Relaxed structures from a DFT study of HfCl4 adsorbed on Si(111), with one Cl on each top Si atom

They can include metastable forms and reference structures, such as a clean host or a free molecule. Learned potentials proposed many of the starting structures, and made any amorphous part.

A slab (Cl13H9HfSi54), relaxed in r2SCAN+rVV10 with the first 27 atoms held:
77
Lattice="11.531 0 0 -5.7655 9.9862 0 0 0 32" pbc="T T F"
H 1.921 1.11 5
H 5.765 1.11 5
H 9.609 1.11 5
H 0 4.439 5
H 3.843 4.439 5
H 7.687 4.439 5
H -1.922 7.767 5
H 1.921 7.767 5
H 5.765 7.767 5
Si 1.922 1.11 6.495
Si 5.766 1.11 6.495
Si 9.609 1.11 6.495
Si 0 4.438 6.495
Si 3.844 4.438 6.495
Si 7.687 4.438 6.495
Si -1.922 7.767 6.495
Si 1.922 7.767 6.495
Si 5.766 7.767 6.495
Si 0 0 7.28
Si 3.844 0 7.28
Si 7.687 0 7.28
Si -1.922 3.329 7.28
Si 1.922 3.329 7.28
Si 5.766 3.329 7.28
Si -3.844 6.657 7.28
Si 0 6.657 7.28
Si 3.844 6.657 7.28
Si 0.001 0 9.628
Si 3.846 0 9.628
Si 7.687 0.001 9.628
Si -1.921 3.328 9.629
Si 1.923 3.329 9.629
Si 5.766 3.327 9.628
Si -3.842 6.657 9.628
Si 0.001 6.657 9.629
Si 3.844 6.657 9.628
Si 0.001 2.219 10.416
Si 3.845 2.219 10.417
Si 7.689 2.219 10.418
Si -1.92 5.547 10.416
Si 1.923 5.547 10.416
Si 5.767 5.546 10.412
Si -3.841 8.877 10.412
Si 0.001 8.876 10.418
Si 3.844 8.877 10.412
Si 0.002 2.22 12.772
Si 3.846 2.219 12.774
Si 7.689 2.219 12.774
Si -1.919 5.547 12.772
Si 1.924 5.548 12.772
Si 5.768 5.543 12.766
Si -3.838 8.878 12.766
Si 0.002 8.877 12.774
Si 3.842 8.879 12.766
Si 1.924 1.109 13.543
Si 5.768 1.109 13.546
Si 9.613 1.109 13.544
Si 0.003 4.438 13.543
Si 3.846 4.438 13.543
Si 7.691 4.438 13.544
Si -1.92 7.766 13.544
Si 1.924 7.766 13.543
Si 5.768 7.766 13.518
Cl 1.924 1.099 15.605
Cl 5.77 1.109 15.608
Cl 9.616 1.1 15.605
Cl 0.004 4.438 15.605
Cl 3.854 4.444 15.605
Cl 7.685 4.444 15.605
Cl -1.927 7.768 15.605
Cl 1.935 7.768 15.605
Cl 5.767 7.767 15.585
Cl 5.777 5.581 18.622
Cl -3.864 8.849 18.625
Cl 3.892 8.852 18.626
Hf 5.779 7.76 19.367
Cl 5.779 7.757 21.665
